Relaxed point defects in SbAl2Te2Li3Br2 (I-4m2)

Each is one defect in a periodic cell, named by the atoms that it adds and removes. Nearby atoms may have rearranged, and its site needn't be the most stable one. Unless it was free, the lattice is the bulk crystal's, which may come from another functional.

One Br vacancy (Al10Br9Li15Sb5Te10, charge -1), relaxed in r2SCAN+rVV10:
49
Lattice="8.5515 4.2758 0 4.2758 -8.5515 0 2.1379 2.1379 -15.0465" pbc="T T T"
Sb 6.419 -2.153 -15.022
Sb 10.692 -2.145 -15.027
Sb 2.137 2.134 -15.026
Sb 6.418 2.142 -15.016
Sb 10.683 2.164 -15.037
Al 6.399 -0.006 -13.462
Al 10.7 0.012 -13.486
Al 6.41 -4.284 -13.44
Al 10.685 -4.274 -13.416
Al 10.687 4.286 -13.431
Te 8.523 -4.358 -11.855
Te 4.276 0.034 -11.886
Te 8.561 0.004 -11.926
Te 12.812 -0.008 -11.911
Te 8.567 4.356 -11.858
Li 8.561 -2.163 -10.225
Li 4.27 -2.133 -10.205
Li 8.554 2.166 -10.218
Li 13.199 -2.093 -10.043
Li 3.914 2.111 -10.019
Br 6.422 -2.155 -8.855
Br 10.762 -2.131 -8.935
Br 6.349 2.129 -8.932
Br 10.681 2.146 -8.841
Li 6.447 -4.565 -7.811
Li 2.123 0.292 -7.815
Li 10.701 -4.277 -7.588
Li 6.383 0.012 -7.55
Li 10.723 -0.025 -7.54
Br 4.347 -4.314 -6.227
Br 8.536 -4.283 -6.241
Br 4.221 -0.007 -6.223
Br 8.55 -0.005 -6.188
Br 8.585 4.27 -6.234
Li 4.295 -6.437 -4.86
Li 4.288 -2.158 -4.882
Li 4.256 2.134 -4.877
Li 8.539 -2.164 -4.845
Li 8.578 2.152 -4.84
Te 6.416 -6.429 -3.113
Te 2.163 -2.139 -3.119
Te 6.41 -2.147 -3.112
Te 10.693 -2.136 -3.125
Te 6.41 2.137 -3.135
Al 6.404 0.006 -1.551
Al 6.416 -4.289 -1.542
Al 10.69 -4.281 -1.549
Al 2.146 -0.009 -1.53
Al 10.696 0.001 -1.545

One Br vacancy (Al20Br19Li30Sb10Te20, charge +1), relaxed in r2SCAN+rVV10:
99
Lattice="12.8273 -4.2758 0 -4.2758 -12.8273 0 2.1379 2.1379 -15.0465" pbc="T T T"
Sb 2.134 -10.689 -15.023
Sb 6.408 -10.681 -15.032
Sb 10.684 -10.688 -15.042
Sb 6.412 -6.413 -15.035
Sb 6.415 -2.144 -15.044
Sb 10.692 -2.139 -15.017
Al 6.402 -12.813 -13.475
Al 10.689 -12.834 -13.5
Al 10.689 -8.556 -13.475
Al 2.144 -8.532 -13.486
Al 6.414 -8.546 -13.469
Al 2.145 -4.267 -13.484
Al 6.414 -4.276 -13.478
Al 10.686 -4.298 -13.485
Al 2.142 -0.002 -13.504
Al 6.426 -0.016 -13.481
Te 4.273 -12.824 -11.902
Te 8.563 -12.766 -11.924
Te -0.01 -8.504 -11.924
Te 4.27 -8.548 -11.91
Te 8.554 -8.527 -11.916
Te 0.007 -4.272 -11.93
Te 4.277 -4.297 -11.923
Te 8.557 -4.277 -11.915
Te 12.841 -4.328 -11.925
Te 4.269 -0.064 -11.927
Li 0.589 -10.696 -10.57
Li 12.243 -2.135 -10.57
Li 4.352 -10.679 -10.213
Li 8.543 -10.639 -10.215
Li 0.042 -6.379 -10.222
Li 4.291 -6.42 -10.205
Li 8.541 -6.402 -10.205
Li 12.792 -6.447 -10.219
Li 4.289 -2.19 -10.217
Li 8.48 -2.148 -10.217
Br 10.713 -10.598 -8.9
Br 2.149 -6.442 -8.861
Br 6.416 -6.414 -8.85
Br 10.683 -6.384 -8.863
Br 2.122 -2.229 -8.898
Br 2.248 -10.707 -8.791
Br 6.448 -10.676 -8.84
Br 6.386 -2.152 -8.842
Br 10.583 -2.122 -8.792
Li 2.176 -12.873 -7.49
Li 6.378 -12.784 -7.489
Li 2.199 -8.534 -7.493
Li 6.425 -8.538 -7.499
Li 10.686 -8.484 -7.503
Li 2.146 -4.343 -7.5
Li 6.409 -4.291 -7.499
Li 10.633 -4.293 -7.492
Li 10.693 -12.297 -7.159
Li 2.142 -0.527 -7.161
Br 8.539 -12.858 -6.161
Br 0.018 -12.8 -6.156
Br 0.032 -8.561 -6.175
Br 8.561 -8.57 -6.161
Br 0.001 -4.277 -6.173
Br 4.274 -4.257 -6.16
Br 12.801 -4.267 -6.175
Br 4.277 -12.829 -6.124
Br 4.302 -8.536 -6.137
Br 8.53 -4.292 -6.135
Li 8.548 -14.977 -4.76
Li 0.005 -10.679 -4.76
Li 4.275 -10.678 -4.804
Li 8.512 -10.682 -4.778
Li 0.041 -6.397 -4.775
Li 4.301 -6.393 -4.809
Li 8.541 -6.436 -4.808
Li -0.036 -2.155 -4.775
Li 8.546 -2.152 -4.801
Li 4.324 -2.148 -4.773
Te 6.4 -14.97 -3.103
Te -2.137 -10.691 -3.101
Te 2.144 -10.693 -3.103
Te 6.398 -10.692 -3.1
Te 10.687 -10.697 -3.131
Te 2.165 -6.415 -3.111
Te 6.423 -6.414 -3.103
Te 10.671 -6.41 -3.105
Te 2.147 -2.128 -3.132
Te 6.431 -2.141 -3.085
Al -2.128 -12.832 -1.555
Al 2.142 -8.553 -1.553
Al 10.687 -8.557 -1.567
Al -2.142 -8.546 -1.554
Al 2.147 -4.27 -1.569
Al 2.132 -12.824 -1.541
Al 6.403 -12.831 -1.55
Al 6.409 -8.551 -1.549
Al 6.423 -4.285 -1.541
Al 10.676 -4.276 -1.547
Sb 8.555 -8.567 -0.001
Sb -0.001 -8.537 -0.001
Sb 0.004 -4.277 -0.015
Sb 0.001 -0.005 -0.004

One Br vacancy (Al20Br19Li30Sb10Te20, atomic moments summing to 0.2 μB), relaxed in r2SCAN+rVV10:
99
Lattice="12.8273 -4.2758 0 -4.2758 -12.8273 0 2.1379 2.1379 -15.0465" pbc="T T T"
Al 6.419 -12.829 -13.496
Al 10.689 -12.828 -13.495
Al 2.129 -8.557 -13.496
Al 6.41 -8.553 -13.507
Al 10.689 -8.552 -13.508
Al 2.142 -4.276 -13.507
Al 6.419 -4.278 -13.509
Al 10.699 -4.272 -13.498
Al 2.14 0 -13.497
Al 6.409 0.001 -13.495
Te 0.001 -4.275 -11.95
Te 4.276 -12.826 -11.943
Te 8.559 -12.844 -11.924
Te -0.01 -8.574 -11.922
Te 4.274 -8.553 -11.945
Te 8.549 -8.552 -11.949
Te 4.282 -4.273 -11.949
Te 8.555 -4.274 -11.947
Te 12.839 -4.255 -11.925
Te 4.268 0.019 -11.924
Li 0.001 -6.415 -10.252
Li 12.828 -6.413 -10.252
Li 8.662 -14.962 -10.181
Li -0.116 -10.693 -10.176
Li 4.251 -10.69 -10.239
Li 8.544 -10.689 -10.247
Li 4.278 -6.413 -10.25
Li 8.552 -6.414 -10.25
Li 4.286 -2.138 -10.249
Li 8.576 -2.138 -10.241
Br 2.093 -10.69 -8.906
Br 6.402 -10.689 -8.898
Br 10.688 -10.695 -8.903
Br 2.138 -6.413 -8.898
Br 6.415 -6.414 -8.895
Br 10.691 -6.416 -8.898
Br 2.142 -2.135 -8.905
Br 6.427 -2.139 -8.898
Br 10.734 -2.137 -8.906
Li -2.128 -8.614 -7.639
Li 2.138 0.059 -7.642
Li 2.132 -12.826 -7.548
Li 6.424 -12.829 -7.547
Li 2.13 -8.554 -7.549
Li 6.411 -8.553 -7.541
Li 10.69 -8.556 -7.546
Li 2.141 -4.273 -7.546
Li 6.42 -4.276 -7.542
Li 10.701 -4.275 -7.55
Br -0.029 -12.817 -6.226
Br 4.278 -12.827 -6.199
Br 8.588 -12.841 -6.228
Br -0.025 -8.563 -6.22
Br 4.269 -8.553 -6.191
Br 8.552 -8.558 -6.191
Br 0.002 -4.277 -6.193
Br 4.279 -4.273 -6.191
Br 8.562 -4.276 -6.194
Br 12.86 -4.265 -6.225
Li 8.56 -10.707 -4.851
Li 0.008 -2.127 -4.852
Li 4.275 -2.124 -4.85
Li 8.562 -14.966 -4.848
Li -0.002 -10.692 -4.846
Li 4.278 -10.692 -4.837
Li -0.003 -6.425 -4.849
Li 4.275 -6.413 -4.836
Li 8.553 -6.416 -4.839
Li 8.553 -2.137 -4.84
Te 6.419 -14.965 -3.144
Te -2.134 -10.691 -3.137
Te 2.138 -10.692 -3.137
Te 6.423 -10.693 -3.139
Te 10.692 -10.692 -3.137
Te 2.134 -6.417 -3.136
Te 6.415 -6.412 -3.134
Te 10.696 -6.412 -3.143
Te 2.142 -2.137 -3.141
Te 6.414 -2.136 -3.139
Al -2.136 -12.829 -1.574
Al 2.137 -12.829 -1.572
Al 6.415 -12.83 -1.576
Al -2.138 -8.553 -1.573
Al 2.136 -8.554 -1.572
Al 6.418 -8.552 -1.575
Al 10.693 -8.55 -1.577
Al 2.139 -4.274 -1.576
Al 6.414 -4.273 -1.573
Al 10.691 -4.275 -1.578
Sb 0 -12.83 -0.013
Sb 4.278 -12.83 -0.016
Sb 8.552 -12.83 -0.013
Sb -0.003 -8.556 -0.011
Sb 4.278 -8.554 -0.019
Sb 8.558 -8.55 -0.014
Sb 0.003 -4.275 -0.014
Sb 4.275 -4.275 -0.014
Sb 8.555 -4.274 -0.017
Sb 0.001 0.001 -0.014
